Relaxed point defects in SrSbRb (P4/nmm)

Each is one defect in a periodic cell, named by the atoms that it adds and removes. Nearby atoms may have rearranged, and its site needn't be the most stable one. Unless it was free, the lattice is the bulk crystal's, which may come from another functional.

One Sb vacancy (Rb16Sb15Sr16, charge +1), relaxed in r2SCAN+rVV10:
47
Lattice="0 11.2442 -8.5438 11.2442 0 -8.5438 -11.2442 0 -8.5438" pbc="T T T"
Rb -1.615 9.634 -22.446
Rb 1.4 7.082 -20.262
Sb -1.397 4.205 -18.821
Sb -7.039 9.849 -18.82
Sb -1.402 9.846 -18.832
Sb 4.209 9.844 -18.828
Sr 1.403 4.211 -17.117
Sr -1.406 7.034 -17.102
Sr 4.207 7.032 -17.094
Sr -4.211 9.843 -17.098
Sr 1.403 9.836 -17.08
Sr 7.021 9.844 -17.097
Sb -4.22 7.027 -15.352
Sb 1.399 6.99 -15.35
Sb 7.027 7.027 -15.35
Rb -7.025 4.219 -13.908
Rb -1.629 4.434 -13.887
Rb 4.427 4.42 -13.902
Rb -6.82 9.624 -13.89
Rb -1.401 9.831 -13.909
Rb 4.206 9.846 -13.917
Rb 1.4 1.414 -11.788
Rb -4.161 1.396 -11.718
Rb 6.972 1.405 -11.719
Rb -4.223 7.035 -11.67
Rb 1.411 6.964 -11.719
Rb 7.026 7.03 -11.68
Sb -7.041 4.207 -10.276
Sb -1.398 4.209 -10.285
Sb 4.207 4.208 -10.289
Sb -1.396 9.85 -10.276
Sr -7.04 1.406 -8.575
Sr 9.845 1.406 -8.573
Sr -4.213 4.212 -8.557
Sr 7.019 4.211 -8.559
Sr -1.401 7.023 -8.552
Sr 4.212 7.019 -8.559
Sr 1.405 9.847 -8.575
Sr -1.411 1.403 -8.528
Sr 4.217 1.404 -8.533
Sr 1.406 4.217 -8.528
Sb -4.262 1.408 -6.809
Sb 1.404 1.402 -6.811
Sb 7.065 1.405 -6.807
Sb 1.407 7.068 -6.808
Rb -1.404 4.21 -5.373
Rb 1.402 1.406 -3.218

One Sb vacancy (Rb16Sb15Sr16, charge -1, atomic moments summing to 0.6 μB), relaxed in r2SCAN+rVV10:
47
Lattice="0 11.2442 -8.5438 11.2442 0 -8.5438 -11.2442 0 -8.5438" pbc="T T T"
Rb -1.557 9.693 -22.444
Rb 1.403 7.04 -20.253
Sb -1.43 4.239 -18.899
Sb -7.007 9.817 -18.895
Sb -1.42 9.825 -18.822
Sb 4.225 9.828 -18.807
Sr -4.188 4.196 -17.092
Sr -1.389 6.997 -17.092
Sr 4.197 7.014 -17.087
Sr 1.403 9.848 -17.105
Sr -4.247 9.858 -17.09
Sr 7.039 9.855 -17.089
Sr -1.314 1.466 -17.041
Sr 1.34 4.123 -17.038
Sr -9.782 9.932 -17.042
Sb -4.219 7.027 -15.352
Sb 1.417 7.038 -15.355
Sb 7.026 7.028 -15.341
Rb 4.219 9.833 -13.963
Rb -7.03 4.216 -13.917
Rb 4.366 4.363 -13.899
Rb -1.403 9.837 -13.918
Rb -1.602 4.41 -13.844
Rb -6.844 9.645 -13.848
Rb 1.406 1.408 -12.012
Rb -4.206 1.404 -11.709
Rb 7.013 1.402 -11.712
Rb -4.221 7.034 -11.672
Rb 1.405 7.008 -11.709
Rb 7.029 7.026 -11.663
Sb -7.043 4.205 -10.258
Sb -1.417 4.227 -10.261
Sb 4.228 4.229 -10.277
Sb -1.397 9.849 -10.26
Sr -1.4 1.405 -8.559
Sr 4.207 1.405 -8.559
Sr 1.404 4.208 -8.559
Sr -7.125 1.346 -8.495
Sr -4.232 4.201 -8.547
Sr -1.39 7.041 -8.544
Sr 4.196 7.056 -8.549
Sb -4.211 1.421 -6.813
Sb 1.404 1.405 -6.826
Sb 7.018 1.39 -6.809
Sb 1.391 7.02 -6.811
Rb -1.414 4.219 -5.421
Rb 1.405 1.406 -3.224

One Sr vacancy (Rb16Sb16Sr15, charge -2), relaxed in r2SCAN+rVV10:
47
Lattice="0 11.2442 -8.5438 11.2442 0 -8.5438 -11.2442 0 -8.5438" pbc="T T T"
Rb -1.337 9.912 -22.432
Rb 1.487 6.961 -20.284
Sb -7.03 9.699 -19.015
Sb -1.354 4.199 -18.777
Sb -1.459 9.859 -18.776
Sb 4.217 9.864 -18.841
Sr 1.559 4.061 -17.087
Sr -4.203 4.233 -17.092
Sr -1.407 7.028 -17.091
Sr 4.215 7.015 -17.139
Sr 1.391 9.823 -17.092
Sr 7.041 9.825 -17.085
Sr -9.687 9.994 -17.091
Sr -4.373 9.996 -17.087
Sr -1.388 1.405 -17.033
Sb 1.419 6.977 -15.4
Sb 7.012 6.976 -15.398
Sb -4.234 7.079 -15.401
Sb 1.266 1.405 -15.161
Rb -7.025 4.336 -14.055
Rb 4.212 9.724 -14.055
Rb 4.221 3.756 -14.006
Rb -7.033 10.3 -14.006
Rb -1.345 4.143 -13.894
Rb -1.47 9.914 -13.893
Rb -4.299 6.97 -11.744
Rb 1.487 7.087 -11.744
Rb 6.944 7.096 -11.74
Rb -4.666 1.404 -11.624
Rb 1.278 1.413 -11.581
Rb 7.152 1.4 -11.581
Sb -7.026 4.359 -10.471
Sb 4.214 4.193 -10.297
Sb -1.455 4.201 -10.239
Sb -1.358 9.856 -10.237
Sr 4.213 7.045 -8.596
Sr -1.427 1.409 -8.489
Sr 4.215 1.406 -8.546
Sr -4.367 4.061 -8.547
Sr 1.389 4.234 -8.542
Sr -1.406 7.028 -8.548
Sb 1.418 7.081 -6.852
Sb 1.428 1.405 -6.794
Sb 7.003 1.409 -6.794
Sb -4.08 1.407 -6.616
Rb -1.477 4.145 -5.345
Rb 1.859 1.409 -3.083

One Sr vacancy (Rb16Sb16Sr15, charge -1, atomic moments summing to 0.4 μB), relaxed in r2SCAN+rVV10:
47
Lattice="0 11.2442 -8.5438 11.2442 0 -8.5438 -11.2442 0 -8.5438" pbc="T T T"
Rb -1.355 9.885 -22.438
Rb 1.461 6.986 -20.281
Sb -7.025 9.735 -18.988
Sb -1.361 4.204 -18.79
Sb 4.22 9.849 -18.835
Sb -1.451 9.854 -18.788
Sr -1.39 1.405 -17.059
Sr 1.517 4.104 -17.087
Sr -4.204 4.232 -17.091
Sr -1.407 7.028 -17.091
Sr 4.217 7.016 -17.113
Sr 1.393 9.825 -17.091
Sr 7.046 9.819 -17.086
Sr -9.72 9.962 -17.091
Sr -4.333 9.956 -17.086
Sb 1.415 6.986 -15.387
Sb 7.017 6.976 -15.385
Sb -4.23 7.072 -15.388
Sb 1.303 1.41 -15.188
Rb -7.026 4.331 -14.054
Rb 4.213 9.728 -14.053
Rb 4.221 3.807 -13.979
Rb -7.034 10.25 -13.98
Rb -1.372 4.169 -13.897
Rb -1.444 9.891 -13.897
Rb -4.616 1.405 -11.652
Rb -4.272 6.988 -11.741
Rb 1.46 7.069 -11.74
Rb 6.968 7.072 -11.736
Rb 1.283 1.413 -11.583
Rb 7.148 1.399 -11.583
Sb -7.032 4.321 -10.444
Sb 4.212 4.206 -10.291
Sb -1.456 4.205 -10.249
Sb -1.358 9.852 -10.249
Sr 4.212 7.042 -8.571
Sr -1.424 1.41 -8.513
Sr 4.216 1.405 -8.547
Sr -4.337 4.093 -8.545
Sr 1.385 4.239 -8.542
Sr -1.406 7.029 -8.548
Sb 1.416 1.409 -6.801
Sb 7.017 1.404 -6.8
Sb 1.414 7.081 -6.839
Sb -4.115 1.403 -6.642
Rb -1.459 4.171 -5.35
Rb 1.807 1.408 -3.109

One interstitial Sb atom (Rb16Sb17Sr16, charge +1), relaxed in r2SCAN+rVV10:
49
Lattice="0 11.2442 -8.5438 11.2442 0 -8.5438 -11.2442 0 -8.5438" pbc="T T T"
Rb -1.555 9.746 -22.396
Rb 1.029 6.957 -20.218
Sb -7.036 9.743 -19.015
Sb -1.373 4.238 -18.784
Sb -1.632 9.873 -18.713
Sb 4.2 9.992 -18.637
Sr 1.481 4.454 -17.199
Sr -1.284 1.436 -17.056
Sr -4.189 4.194 -17.084
Sr 1.293 9.898 -17.107
Sr 7.119 9.902 -17.134
Sr -1.501 7.073 -17.019
Sr 4.205 7.206 -17
Sr -9.552 9.884 -16.863
Sr -4.515 9.882 -16.874
Sb 1.723 1.681 -15.45
Sb -4.259 6.973 -15.286
Sb 1.345 7.121 -15.308
Sb 7.068 7.134 -15.315
Rb -7.054 4.137 -13.972
Rb 4.227 9.908 -14.023
Rb -1.246 4.323 -13.877
Rb 4.17 4.369 -13.888
Rb -1.32 9.746 -13.843
Rb -7.033 8.365 -13.224
Rb -3.933 1.39 -11.779
Rb 1.772 1.338 -11.729
Rb 6.629 1.382 -11.725
Rb -3.875 6.915 -11.676
Rb 1.504 7.204 -11.664
Rb 6.911 7.163 -11.667
Sb -7.033 4.57 -10.452
Sb -1.469 4.24 -10.232
Sb 4.207 4.157 -10.227
Sb -1.186 9.879 -10.165
Sr -7.034 1.529 -9.226
Sr 1.357 4.194 -8.552
Sr -4.317 4.451 -8.63
Sr 4.205 6.974 -8.574
Sr -1.546 1.433 -8.514
Sr -1.325 7.08 -8.477
Sr 4.203 1.453 -8.325
Sb -4.554 1.673 -6.901
Sb 1.251 1.425 -6.788
Sb 7.159 1.419 -6.792
Sb 1.431 6.97 -6.736
Sb -7.037 0.449 -6.003
Rb -1.557 4.316 -5.352
Rb 1.108 1.363 -3.236

One interstitial Sb atom (Rb16Sb17Sr16, charge +3), relaxed in r2SCAN+rVV10:
49
Lattice="0 11.2442 -8.5438 11.2442 0 -8.5438 -11.2442 0 -8.5438" pbc="T T T"
Rb -1.469 9.869 -22.493
Rb 1.612 7.322 -20.402
Sb -1.389 4.181 -18.771
Sb -1.449 9.844 -18.805
Sb 4.022 9.858 -18.694
Sb -7.09 9.873 -18.512
Sr -4.212 4.201 -17.058
Sr -6.926 6.942 -17.054
Sr -1.369 7.008 -17.067
Sr 1.404 4.192 -17.021
Sr 4.166 7.033 -17.024
Sr 1.309 9.847 -16.962
Sr -4.142 9.845 -16.907
Sr 6.764 9.856 -16.926
Sb 1.326 0.912 -15.699
Sb -8.131 9.87 -15.619
Sb -4.166 6.958 -15.298
Sb 1.386 6.967 -15.261
Sb 6.999 7.031 -15.242
Rb -1.183 9.893 -13.966
Rb -1.62 4.277 -13.876
Rb -6.736 4.027 -13.845
Rb 4.5 4.488 -13.818
Rb 4.008 9.854 -13.773
Rb -5.373 9.81 -13.151
Rb 1.621 1.171 -11.843
Rb 1.379 6.383 -11.78
Rb 6.985 1.731 -11.658
Rb -4.195 6.654 -11.651
Rb -4.031 1.342 -11.625
Rb 7.306 7.091 -11.642
Sb -2.072 9.851 -10.553
Sb -7.042 4.249 -10.238
Sb 4.186 4.21 -10.233
Sb -1.382 4.29 -10.197
Sr 0.958 9.867 -9.637
Sr 9.602 1.298 -8.671
Sr -1.634 7.178 -8.653
Sr -1.375 1.444 -8.551
Sr 4.157 1.429 -8.471
Sr -6.927 1.537 -8.475
Sr -4.207 4.247 -8.486
Sr 1.407 4.277 -8.456
Sb 1.34 7.574 -7.161
Sb 6.994 1.438 -6.697
Sb -4.16 1.468 -6.74
Sb 1.369 1.489 -6.728
Rb -1.623 4.15 -5.355
Rb 1.398 2.109 -3.255

One interstitial Sb atom (Rb16Sb17Sr16, charge -1), relaxed in r2SCAN+rVV10:
49
Lattice="0 11.2442 -8.5438 11.2442 0 -8.5438 -11.2442 0 -8.5438" pbc="T T T"
Rb -1.294 9.82 -22.587
Rb 1.494 6.841 -20.262
Sb -1.358 4.347 -18.916
Sb -1.463 9.944 -18.913
Sb 4.265 9.769 -18.826
Sb -6.892 9.999 -18.799
Sr 1.404 9.909 -17.277
Sr -4.17 4.298 -17.164
Sr -1.419 7.119 -17.165
Sr -6.999 7.153 -17.066
Sr 4.209 6.95 -16.991
Sr 6.983 9.811 -16.951
Sr 1.421 4.267 -16.915
Sr -4.182 9.937 -16.944
Sb 0.999 1.079 -15.736
Sb 1.329 7.257 -15.486
Sb -4.174 7.058 -15.371
Sb 7.113 6.979 -15.347
Sb 2.605 2.843 -14.227
Rb -1.402 3.875 -13.983
Rb -6.77 4.262 -14.016
Rb -1.091 9.776 -13.935
Rb 3.829 9.839 -13.863
Rb -7.649 10.125 -13.912
Rb 5.582 4.244 -13.366
Rb 1.608 5.951 -12.192
Rb 6.84 0.775 -11.92
Rb -4.293 7.182 -11.781
Rb -4.332 1.281 -11.71
Rb 7.106 7.537 -11.72
Rb 1.27 1.452 -11.425
Sb -7.067 4.246 -10.377
Sb -1.62 9.789 -10.395
Sb -1.328 4.215 -10.313
Sb 4.204 4.281 -10.083
Sr 1.365 9.711 -9.026
Sr 9.61 1.439 -8.926
Sr -4.212 4.233 -8.718
Sr -1.352 1.446 -8.557
Sr 4.261 1.41 -8.559
Sr -1.394 7.029 -8.649
Sr 1.428 4.288 -8.398
Sr -7.074 1.569 -8.317
Sb 1.45 1.397 -6.814
Sb -4.07 1.522 -6.846
Sb 7.048 1.467 -6.832
Sb 1.379 7.174 -6.84
Rb -1.447 4.247 -5.431
Rb 1.541 1.776 -3.166

One interstitial Sb atom (Rb16Sb17Sr16, charge -3), relaxed in r2SCAN+rVV10:
49
Lattice="0 11.2442 -8.5438 11.2442 0 -8.5438 -11.2442 0 -8.5438" pbc="T T T"
Rb -1.488 9.818 -22.56
Rb 1.381 6.946 -20.159
Sb -1.471 4.327 -18.923
Sb -1.345 9.733 -18.923
Sb -7.029 10.033 -18.705
Sb 4.219 9.31 -18.546
Sr 1.325 4.159 -17.11
Sr -4.276 4.298 -17.067
Sr -1.406 7.031 -17.085
Sr 1.463 9.758 -17.071
Sr 6.972 9.757 -17.067
Sr -4.138 9.902 -17.102
Sr 4.22 6.714 -16.793
Sr -7.027 7.335 -16.803
Sb 0.876 1.409 -15.625
Sb 1.299 6.961 -15.256
Sb 7.141 6.962 -15.253
Sb -4.111 7.095 -15.254
Rb -7.03 3.955 -14.064
Rb 4.217 10.104 -14.069
Rb -1.484 4.235 -14.015
Rb -1.32 9.832 -14.013
Rb 4.221 4.767 -13.511
Rb -7.027 9.255 -13.502
Sb 4.208 1.388 -12.819
Rb 0.831 1.409 -12.128
Rb 7.587 1.41 -12.124
Rb -4.479 1.401 -11.567
Rb -4.192 6.952 -11.617
Rb 1.396 7.11 -11.621
Rb 7.05 7.112 -11.617
Sb -1.334 4.325 -10.38
Sb -1.47 9.731 -10.378
Sb -7.025 4.021 -10.16
Sb 4.221 4.738 -10.012
Sr 4.215 1.402 -9.557
Sr -1.097 1.407 -8.834
Sr 9.528 1.406 -8.841
Sr -4.134 4.159 -8.569
Sr 1.326 9.897 -8.559
Sr 1.471 4.294 -8.529
Sr -1.401 7.027 -8.546
Sr -7.029 1.403 -7.535
Sb -3.692 1.412 -7.078
Sb 1.601 1.403 -6.929
Sb 6.835 1.408 -6.929
Sb 1.301 7.087 -6.708
Rb -1.317 4.236 -5.474
Rb 1.672 1.405 -3.02

One interstitial Sb atom (Rb16Sb17Sr16, charge +2, atomic moments summing to 0.4 μB), relaxed in r2SCAN+rVV10:
49
Lattice="0 11.2442 -8.5438 11.2442 0 -8.5438 -11.2442 0 -8.5438" pbc="T T T"
Rb -1.584 9.727 -22.387
Rb 0.998 6.978 -20.22
Sb -7.04 9.757 -18.92
Sb -1.356 4.228 -18.775
Sb -1.603 9.877 -18.712
Sb 4.199 10.029 -18.695
Sr 1.498 4.463 -17.193
Sr -4.185 4.197 -17.086
Sr 1.309 9.907 -17.102
Sr 7.101 9.908 -17.127
Sr -1.304 1.439 -17.039
Sr -1.477 7.063 -17.009
Sr 4.205 7.245 -17.028
Sr -9.646 9.848 -16.894
Sr -4.429 9.844 -16.907
Sb 1.79 1.652 -15.445
Sb -4.242 6.972 -15.286
Sb 1.37 7.126 -15.299
Sb 7.04 7.137 -15.301
Rb -7.054 4.098 -13.973
Rb 4.227 9.92 -13.97
Rb -1.29 4.352 -13.873
Rb 4.195 4.452 -13.895
Rb -1.291 9.724 -13.842
Rb -7.033 8.238 -13.183
Rb -3.851 1.433 -11.789
Rb 1.714 1.361 -11.709
Rb 6.691 1.388 -11.715
Rb -3.844 6.937 -11.68
Rb 1.478 7.162 -11.65
Rb 6.945 7.113 -11.647
Sb -7.033 4.623 -10.473
Sb -1.486 4.229 -10.212
Sb 4.21 4.174 -10.246
Sb -1.222 9.886 -10.168
Sr -7.037 1.595 -9.302
Sr 1.358 4.199 -8.56
Sr -4.335 4.464 -8.625
Sr -1.53 1.432 -8.495
Sr 4.207 6.953 -8.537
Sr -1.357 7.072 -8.469
Sr 4.202 1.471 -8.344
Sb -4.623 1.642 -6.901
Sb 1.262 1.431 -6.786
Sb 7.142 1.421 -6.786
Sb 1.408 6.971 -6.742
Sb -7.041 0.31 -6.113
Rb -1.495 4.343 -5.351
Rb 1.022 1.408 -3.249

One interstitial Sb atom (Rb16Sb17Sr16, charge -2, atomic moments summing to 0.5 μB), relaxed in r2SCAN+rVV10:
49
Lattice="0 11.2442 -8.5438 11.2442 0 -8.5438 -11.2442 0 -8.5438" pbc="T T T"
Rb -1.46 9.816 -22.519
Rb 1.398 6.917 -20.164
Sb -1.449 4.286 -18.888
Sb -1.371 9.781 -18.88
Sb -7.033 10.027 -18.721
Sb 4.209 9.39 -18.645
Sr 1.333 4.142 -17.063
Sr -4.279 4.301 -17.082
Sr -1.408 7.029 -17.093
Sr 1.461 9.758 -17.074
Sr 6.964 9.751 -17.075
Sr -9.906 9.913 -17.061
Sr -4.161 9.915 -17.058
Sr 4.21 6.778 -16.877
Sr -7.031 7.278 -16.88
Sb 0.93 1.406 -15.455
Sb 1.315 6.97 -15.271
Sb 7.104 6.973 -15.266
Sb -4.133 7.081 -15.273
Rb -7.028 3.962 -14.07
Rb 4.214 10.094 -14.071
Rb -1.467 4.246 -13.979
Rb -1.345 9.795 -13.98
Rb 4.208 4.84 -13.6
Rb -7.015 9.205 -13.598
Sb 4.298 1.401 -13.137
Rb 0.989 1.42 -11.932
Rb 7.552 1.389 -11.91
Rb -4.427 1.4 -11.642
Rb -4.194 6.918 -11.626
Rb 1.386 7.135 -11.624
Rb 7.032 7.139 -11.623
Sb -1.368 4.285 -10.337
Sb -1.449 9.758 -10.337
Sb -7.031 4.028 -10.174
Sb 4.204 4.662 -10.102
Sr 4.243 1.404 -9.541
Sr -1.171 1.41 -8.706
Sr 9.591 1.403 -8.722
Sr -4.158 4.142 -8.517
Sr 1.459 4.299 -8.524
Sr -1.407 7.023 -8.529
Sr -7.044 1.403 -7.813
Sb 1.633 1.403 -6.977
Sb 6.789 1.406 -6.99
Sb -3.768 1.408 -6.893
Sb 1.323 7.085 -6.719
Rb -1.355 4.253 -5.433
Rb 1.62 1.41 -3.099

Sb in place of one Rb atom (Rb15Sb17Sr16, charge -2), relaxed in r2SCAN+rVV10:
48
Lattice="0 11.2442 -8.5438 11.2442 0 -8.5438 -11.2442 0 -8.5438" pbc="T T T"
Rb -1.557 9.682 -22.551
Rb 3.214 10.481 -21.956
Rb 1.219 7.254 -20.278
Sb -1.382 4.282 -18.903
Sb -6.959 9.86 -18.9
Sb 4.461 9.778 -18.758
Sb -1.676 9.57 -18.639
Sr 1.454 9.964 -17.349
Sr 1.483 4.36 -17.243
Sr -1.362 1.488 -17.145
Sr -4.16 4.229 -17.051
Sr 4.323 7.067 -17.065
Sr -9.755 9.885 -17.148
Sr 7.148 9.867 -17.061
Sr -7.014 7.085 -17.045
Sr -1.368 6.896 -16.831
Sr -4.347 9.875 -16.825
Sb 1.54 1.544 -15.678
Sb 1.528 7.138 -15.388
Sb -4.238 7.003 -15.338
Sb 7.087 7.089 -15.253
Rb -7.045 4.188 -13.976
Rb 4.183 9.919 -14.031
Rb -1.221 10.014 -14.027
Rb 4.14 4.137 -13.914
Rb -0.773 3.217 -13.412
Rb 7.11 1.356 -11.758
Rb -4.19 7.055 -11.78
Rb 1.365 7.104 -11.759
Rb -3.99 1.204 -11.735
Rb 6.985 6.99 -11.614
Sb 0.104 0.113 -11.471
Sb -6.93 4.319 -10.36
Sb 4.324 4.328 -10.295
Sb -1.32 9.924 -10.347
Sb -1.466 4.464 -10.211
Sr -1.284 1.458 -8.8
Sr 4.191 1.429 -8.71
Sr -6.887 1.485 -8.701
Sr 1.427 4.193 -8.704
Sr -4.18 4.325 -8.523
Sr -1.379 7.15 -8.517
Sb 1.447 1.447 -6.788
Sb 7.035 1.418 -6.837
Sb -4.11 1.53 -6.844
Sb 1.417 7.04 -6.836
Rb -1.331 4.192 -5.489
Rb 1.447 1.458 -3.127

Sb in place of one Rb atom (Rb15Sb17Sr16, charge -4), relaxed in r2SCAN+rVV10:
48
Lattice="0 11.2442 -8.5438 11.2442 0 -8.5438 -11.2442 0 -8.5438" pbc="T T T"
Rb -0.759 10.483 -21.999
Rb 3.561 10.5 -21.999
Rb 1.423 6.861 -20.301
Sb -1.393 4.203 -18.919
Sb -7.041 9.851 -18.92
Sb -1.705 9.543 -18.731
Sb 4.508 9.543 -18.742
Sr 1.403 10.066 -17.63
Sr 1.405 4.275 -17.171
Sr -4.126 4.252 -16.945
Sr -1.443 6.933 -16.945
Sr 4.258 6.938 -16.935
Sr -6.993 7.12 -16.941
Sr -4.312 9.801 -16.941
Sr 7.115 9.798 -16.939
Sb 1.404 1.404 -15.723
Sb 1.405 7.115 -15.406
Sb -4.216 7.026 -15.224
Sb 7.028 7.029 -15.206
Rb -7.192 4.045 -14.14
Rb -1.24 9.999 -14.14
Rb 4.052 10.008 -14.136
Rb -0.752 3.564 -13.456
Rb 3.568 3.567 -13.457
Rb -4.377 1.408 -11.752
Rb 7.198 1.398 -11.755
Rb 1.407 7.192 -11.754
Rb -4.221 7.025 -11.685
Rb 7.022 7.031 -11.655
Sb 1.406 1.404 -11.252
Sb -7.037 4.21 -10.373
Sb -1.399 9.848 -10.374
Sb -1.704 4.511 -10.199
Sb 4.51 4.514 -10.19
Sr -1.179 1.407 -9.084
Sr 3.986 1.406 -9.088
Sr 1.403 3.988 -9.085
Sr -6.969 1.407 -8.63
Sr 9.777 1.404 -8.624
Sr 1.404 9.778 -8.629
Sr -4.308 4.258 -8.393
Sr -1.449 7.118 -8.397
Sb -4.133 1.404 -6.86
Sb 6.939 1.405 -6.86
Sb 1.403 6.942 -6.86
Sb 1.403 1.405 -6.767
Rb -1.246 4.062 -5.591
Rb 1.399 1.405 -3.077

Sb in place of one Rb atom (Rb15Sb17Sr16, charge -3, atomic moments summing to 0.4 μB), relaxed in r2SCAN+rVV10:
48
Lattice="0 11.2442 -8.5438 11.2442 0 -8.5438 -11.2442 0 -8.5438" pbc="T T T"
Rb -0.896 10.349 -22.185
Rb 3.575 10.488 -22.012
Rb 1.494 6.883 -20.294
Sb -1.414 4.213 -18.923
Sb -7.03 9.836 -18.927
Sb -1.569 9.671 -18.797
Sb 4.502 9.543 -18.746
Sr 1.45 10.028 -17.487
Sr 1.392 4.275 -17.18
Sr -4.163 4.23 -17.009
Sr -1.416 6.97 -17.024
Sr -7.017 7.089 -17.008
Sr -4.272 9.83 -17.026
Sr 4.261 6.936 -16.938
Sr 7.115 9.791 -16.95
Sb 1.399 1.399 -15.703
Sb 1.399 7.106 -15.406
Sb -4.212 7.035 -15.347
Sb 7.031 7.032 -15.181
Rb -7.183 4.064 -14.099
Rb 4.108 9.942 -14.067
Rb -1.26 9.986 -14.106
Rb 3.668 3.655 -13.597
Rb -0.754 3.564 -13.46
Rb 7.181 1.323 -11.763
Rb -4.374 1.491 -11.753
Rb -4.221 7.021 -11.772
Rb 1.322 7.173 -11.764
Rb 7.017 7.024 -11.637
Sb 1.448 1.45 -11.183
Sb -7.038 4.207 -10.357
Sb -1.399 9.848 -10.367
Sb 4.377 4.381 -10.228
Sb -1.694 4.505 -10.199
Sr -1.215 1.448 -8.953
Sr 4.045 1.355 -8.932
Sr 1.358 4.05 -8.924
Sr -6.971 1.394 -8.636
Sr 9.776 1.412 -8.639
Sr 1.412 9.779 -8.644
Sr -4.304 4.262 -8.397
Sr -1.456 7.12 -8.405
Sb -4.141 1.4 -6.862
Sb 6.954 1.407 -6.855
Sb 1.404 6.96 -6.853
Sb 1.408 1.41 -6.712
Rb -1.304 4.113 -5.521
Rb 1.401 1.406 -3.053

Sb in place of one Rb atom (Rb15Sb17Sr16, charge -5, atomic moments summing to 0.2 μB), relaxed in r2SCAN+rVV10:
48
Lattice="0 11.2442 -8.5438 11.2442 0 -8.5438 -11.2442 0 -8.5438" pbc="T T T"
Rb -0.778 10.464 -21.997
Rb 3.569 10.491 -21.998
Rb 1.43 6.849 -20.296
Sb -1.38 4.189 -18.903
Sb -7.055 9.865 -18.903
Sb -1.704 9.544 -18.721
Sb 4.523 9.529 -18.721
Sr 1.407 10.051 -17.623
Sr 1.459 4.274 -17.154
Sr -4.123 4.244 -16.947
Sr -1.435 6.931 -16.947
Sr 4.254 6.898 -16.915
Sr -7.001 7.122 -16.943
Sr -4.314 9.81 -16.943
Sr 7.154 9.8 -16.919
Sb 1.404 1.405 -15.716
Sb 1.388 7.156 -15.416
Sb -4.217 7.026 -15.231
Sb 7.028 7.03 -15.182
Rb -7.188 4.051 -14.174
Rb -1.244 9.996 -14.174
Rb 4.062 9.996 -14.146
Rb -0.759 3.57 -13.454
Rb 3.588 3.586 -13.454
Rb 7.209 1.389 -11.753
Rb 1.398 7.203 -11.751
Rb -4.391 1.417 -11.749
Rb -4.22 7.025 -11.68
Rb 7.023 7.03 -11.65
Sb 1.404 1.406 -11.239
Sb -7.031 4.214 -10.467
Sb -1.404 9.843 -10.466
Sb -1.716 4.525 -10.176
Sb 4.51 4.513 -10.18
Sr -1.195 1.409 -9.077
Sr 4.001 1.402 -9.081
Sr 1.4 4.004 -9.079
Sr 9.78 1.351 -8.608
Sr -6.972 1.461 -8.612
Sr 1.35 9.782 -8.611
Sr -4.347 4.256 -8.373
Sr -1.446 7.157 -8.376
Sb -4.091 1.391 -6.873
Sb 6.897 1.419 -6.872
Sb 1.418 6.9 -6.873
Sb 1.402 1.405 -6.78
Rb -1.255 4.069 -5.603
Rb 1.401 1.406 -3.075

Sb in place of one Sr atom (Rb16Sb17Sr15, charge -1), relaxed in r2SCAN+rVV10:
48
Lattice="0 11.2442 -8.5438 11.2442 0 -8.5438 -11.2442 0 -8.5438" pbc="T T T"
Rb -1.315 9.768 -22.447
Rb 1.507 7.03 -20.31
Sb -7.034 9.864 -18.982
Sb -1.393 4.189 -18.761
Sb 4.239 9.745 -18.831
Sb -1.485 9.893 -18.8
Sr 1.471 4.069 -17.132
Sr 4.22 6.933 -17.071
Sr -7.029 7.118 -17.088
Sr -1.445 7.064 -17.127
Sr 1.402 9.794 -17.115
Sr -9.777 9.969 -17.115
Sr -1.366 1.397 -16.985
Sr -4.216 4.271 -17.042
Sr 7.032 9.772 -17.045
Sr -4.379 10.147 -17.024
Sb 7.011 6.897 -15.379
Sb 1.38 6.951 -15.416
Sb -4.244 7.154 -15.383
Sb 1.437 1.394 -15.125
Rb -7.103 4.189 -14.06
Rb 4.158 9.858 -14.055
Rb 4.332 3.695 -13.946
Rb -1.305 4.238 -13.912
Rb -1.526 9.765 -13.892
Rb -6.904 10.326 -13.949
Rb 1.469 7.007 -11.76
Rb -4.337 1.405 -11.725
Rb -4.294 6.94 -11.721
Rb 6.944 7.097 -11.716
Rb 1.231 1.386 -11.537
Rb 7.291 1.395 -11.473
Sb -7.024 4.211 -10.448
Sb -1.486 4.149 -10.254
Sb 4.234 4.299 -10.288
Sb -1.389 9.85 -10.22
Sb -7.567 1.408 -9.077
Sr 4.282 1.398 -8.688
Sr 1.401 4.244 -8.574
Sr -1.44 6.974 -8.581
Sr -4.384 3.895 -8.478
Sr -1.33 1.399 -8.427
Sb 1.566 1.398 -6.9
Sb 1.388 7.084 -6.873
Sb 7.019 1.397 -6.829
Sb -3.828 1.4 -6.414
Rb -1.529 4.279 -5.339
Rb 1.24 1.381 -3.316
